Relaxed structures: Fdd2 Ag2O3(010) on Fd-3m Si(100)

3 cells of Ag2O3(010) on 4 of Si(100), with [103] along [011]; the film is strained by +3.7% and +0.0% in the plane and −1.4% along its normal. The learned potential PET-MAD placed the film on the substrate, for up to three pairs of terminations. DFT then relaxed up to 6 Å on each side of the interface, with the rest of the substrate held and the rest of the film rigid, and the same atoms of each slab alone.

The interface (42 Ag, 8 H, 63 O and 68 Si atoms), relaxed in r2SCAN+rVV10:
181
Lattice="7.6806 0 0 0 7.6806 0 0 0 60.48" pbc="T T F"
H 1.923 1.66 7.552
H 5.763 1.66 7.552
H 1.923 5.5 7.552
H 5.763 5.5 7.552
H 1.915 3.691 8.702
H 5.755 3.691 8.702
H 1.915 7.531 8.702
H 5.755 7.531 8.702
Si 1.92 2.223 8.926
Si 5.76 2.223 8.926
Si 1.92 6.063 8.926
Si 5.76 6.063 8.926
Si 3.839 1.895 10.217
Si 7.679 1.895 10.217
Si 3.839 5.736 10.217
Si 7.679 5.736 10.217
Si 0 3.818 11.573
Si 3.841 3.818 11.573
Si 0 7.658 11.573
Si 3.841 7.658 11.573
Si 1.92 0.002 12.929
Si 5.76 0.002 12.929
Si 1.92 3.842 12.929
Si 5.76 3.842 12.929
Si 1.92 1.92 14.284
Si 5.76 1.92 14.284
Si 1.92 5.76 14.284
Si 5.76 5.76 14.284
Si 0 1.92 15.642
Si 3.84 1.92 15.642
Si 0 5.76 15.642
Si 3.84 5.76 15.642
Si 0 0 17
Si 3.84 0 17
Si 0 3.84 17
Si 3.84 3.84 17
Si 1.92 0 18.357
Si 5.76 0 18.357
Si 1.92 3.84 18.357
Si 5.76 3.84 18.357
Si 1.92 1.92 19.715
Si 5.76 1.92 19.715
Si 1.92 5.76 19.715
Si 5.76 5.76 19.715
Si 0 1.92 21.073
Si 3.84 1.92 21.073
Si 0 5.76 21.073
Si 3.84 5.76 21.073
Si 0 0 22.43
Si 3.84 0 22.43
Si 0 3.84 22.43
Si 3.84 3.84 22.43
Si 1.92 0 23.788
Si 5.76 0 23.788
Si 1.92 3.84 23.788
Si 5.76 3.84 23.788
Si 1.92 1.92 25.146
Si 5.76 1.92 25.146
Si 1.92 5.76 25.146
Si 5.76 5.76 25.146
Si 7.674 1.83 26.522
Si 3.822 1.98 26.51
Si 7.676 5.71 26.521
Si 3.862 5.852 26.489
Si 3.902 3.944 27.815
Si 3.747 0.077 27.889
Si 0.122 3.758 27.85
Si 7.526 7.588 27.942
Si 5.842 3.639 29.092
Si 2.058 4.032 29.231
Si 1.815 7.605 29.2
Si 5.535 7.619 29.388
O 2.529 2.85 30.26
O 5.047 6.419 30.431
Si 6.22 1.834 30.534
Si 1.457 5.794 30.634
Si 1.73 1.56 30.819
Si 5.987 5.131 30.826
O 0.129 1.922 30.893
O 7.479 5.826 30.875
O 2.45 1.212 32.201
O 5.577 4.332 32.161
Ag 2.671 6.845 32.573
Ag 5.455 2.247 32.767
Ag 0.889 4.767 32.951
O 5.548 0.274 33.45
O 0.361 2.695 33.65
O 3.207 5.205 33.717
Ag 0.009 7.635 33.881
Ag 2.416 2.468 34.028
Ag 5.224 5.167 34.109
O 4.437 2.411 34.809
O 7.217 5.005 34.929
O 2.013 7.524 34.941
Ag 4.734 0.493 35.348
Ag 7.285 3.028 35.45
Ag 2.218 5.574 35.465
O 2.4 3.624 35.868
O 4.974 6.251 35.899
O 7.476 1.123 35.993
Ag 1.676 0.926 36.645
Ag 4.258 3.461 36.648
Ag 6.843 6.082 36.648
O 3.717 0.865 37.108
O 6.277 3.426 37.108
O 1.156 5.986 37.108
O 1.156 2.144 38.201
O 3.717 4.704 38.201
O 6.277 7.265 38.201
Ag 6.818 2.225 38.647
Ag 1.697 4.785 38.647
Ag 4.258 7.345 38.647
O 4.945 2.395 39.247
O 7.505 4.955 39.247
O 2.385 7.515 39.247
Ag 2.233 1.705 39.844
Ag 4.793 4.265 39.844
Ag 7.353 6.825 39.844
O 7.292 1.157 40.29
O 2.171 3.717 40.29
O 4.732 6.277 40.29
O 3.45 1.157 41.378
O 6.011 3.717 41.378
O 0.89 6.277 41.378
Ag 6.074 1.704 41.825
Ag 0.953 4.264 41.825
Ag 3.514 6.825 41.825
O 1.103 2.397 42.427
O 3.664 4.957 42.427
O 6.224 7.517 42.427
Ag 2.978 2.224 43.022
Ag 5.538 4.784 43.022
Ag 0.417 7.344 43.022
O 4.997 2.146 43.468
O 7.557 4.706 43.468
O 2.437 7.266 43.468
O 7.557 0.864 44.56
O 2.437 3.424 44.56
O 4.997 5.984 44.56
Ag 5.538 0.945 45.007
Ag 0.417 3.505 45.007
Ag 2.978 6.065 45.007
O 3.665 1.115 45.606
O 6.225 3.675 45.606
O 1.105 6.235 45.606
Ag 0.953 0.425 46.204
Ag 3.513 2.985 46.204
Ag 6.073 5.545 46.204
O 0.891 2.437 46.649
O 3.451 4.997 46.649
O 6.012 7.557 46.649
O 4.73 2.437 47.738
O 7.291 4.997 47.738
O 2.17 7.557 47.738
Ag 4.782 0.417 48.188
Ag 7.342 2.977 48.188
Ag 2.221 5.537 48.188
O 7.524 1.108 48.776
O 2.404 3.668 48.776
O 4.964 6.228 48.776
Ag 1.718 0.954 49.384
Ag 4.279 3.514 49.384
Ag 6.839 6.074 49.384
O 3.728 0.871 49.863
O 6.288 3.431 49.863
O 1.167 5.991 49.863
O 1.221 2.219 50.866
O 3.781 4.78 50.866
O 6.341 7.34 50.866
Ag 6.924 2.237 51.427
Ag 1.804 4.797 51.427
Ag 4.364 7.357 51.427
O 5.081 2.476 52.232
O 7.641 5.036 52.232
O 2.52 7.596 52.232
Ag 2.547 1.881 52.465
Ag 5.107 4.441 52.465
Ag 7.668 7.001 52.465
O 7.61 1.21 52.959
O 2.49 3.77 52.959
O 5.05 6.33 52.959

The strained slab of Fdd2 Ag2O3(010) alone (42 Ag and 63 O atoms), relaxed in r2SCAN+rVV10:
105
Lattice="7.6806 0 0 0 7.6806 0 0 0 34.56" pbc="T T F"
O 7.551 1.122 6.785
O 2.424 3.672 6.781
O 4.983 6.223 6.78
Ag 5.667 1.156 7.289
Ag 0.54 3.697 7.276
Ag 3.102 6.266 7.284
O 6.274 3.732 7.539
O 1.157 6.308 7.55
O 3.72 1.181 7.552
Ag 0.944 0.481 8.295
Ag 3.5 3.038 8.293
Ag 6.06 5.591 8.29
O 0.922 2.434 8.895
O 3.48 4.992 8.892
O 6.037 7.547 8.886
O 4.675 2.4 9.862
O 7.234 4.959 9.862
O 2.115 7.522 9.865
Ag 4.774 0.402 10.366
Ag 7.336 2.964 10.369
Ag 2.214 5.525 10.368
O 7.478 1.098 10.964
O 2.359 3.659 10.962
O 4.918 6.217 10.963
Ag 1.669 0.918 11.524
Ag 4.229 3.478 11.523
Ag 6.789 6.038 11.523
O 3.675 0.841 11.985
O 6.235 3.401 11.985
O 1.115 5.961 11.985
O 1.115 2.119 13.077
O 3.675 4.68 13.077
O 6.235 7.24 13.077
Ag 6.776 2.2 13.524
Ag 1.656 4.76 13.524
Ag 4.216 7.321 13.524
O 4.903 2.37 14.123
O 7.463 4.931 14.123
O 2.343 7.491 14.123
Ag 2.191 1.68 14.721
Ag 4.751 4.24 14.721
Ag 7.311 6.801 14.721
O 7.25 1.132 15.167
O 2.13 3.692 15.167
O 4.69 6.253 15.167
O 3.409 1.132 16.255
O 5.969 3.692 16.255
O 0.848 6.252 16.255
Ag 6.032 1.68 16.702
Ag 0.912 4.24 16.702
Ag 3.472 6.8 16.702
O 1.062 2.372 17.304
O 3.622 4.933 17.304
O 6.182 7.493 17.304
Ag 2.936 2.199 17.899
Ag 5.496 4.759 17.899
Ag 0.376 7.32 17.899
O 4.955 2.121 18.345
O 7.515 4.681 18.345
O 2.395 7.241 18.345
O 7.515 0.839 19.437
O 2.395 3.4 19.437
O 4.955 5.96 19.437
Ag 5.496 0.92 19.884
Ag 0.376 3.48 19.884
Ag 2.936 6.04 19.884
O 3.623 1.09 20.483
O 6.183 3.65 20.483
O 1.063 6.211 20.483
Ag 0.911 0.4 21.081
Ag 3.471 2.96 21.081
Ag 6.031 5.52 21.081
O 0.85 2.412 21.526
O 3.41 4.973 21.526
O 5.97 7.533 21.526
O 4.689 2.412 22.615
O 7.249 4.972 22.615
O 2.128 7.532 22.615
Ag 4.74 0.392 23.065
Ag 7.3 2.953 23.065
Ag 2.179 5.513 23.065
O 7.482 1.083 23.653
O 2.362 3.644 23.653
O 4.922 6.204 23.653
Ag 1.677 0.929 24.261
Ag 4.237 3.489 24.261
Ag 6.797 6.049 24.261
O 3.686 0.846 24.739
O 6.246 3.406 24.739
O 1.126 5.966 24.739
O 1.179 2.195 25.743
O 3.739 4.755 25.743
O 6.3 7.315 25.743
Ag 6.882 2.212 26.304
Ag 1.762 4.772 26.304
Ag 4.322 7.332 26.304
O 5.039 2.451 27.109
O 7.599 5.012 27.109
O 2.479 7.572 27.109
Ag 2.505 1.856 27.341
Ag 5.066 4.417 27.341
Ag 7.626 6.977 27.341
O 7.569 1.185 27.835
O 2.448 3.745 27.835
O 5.008 6.306 27.835
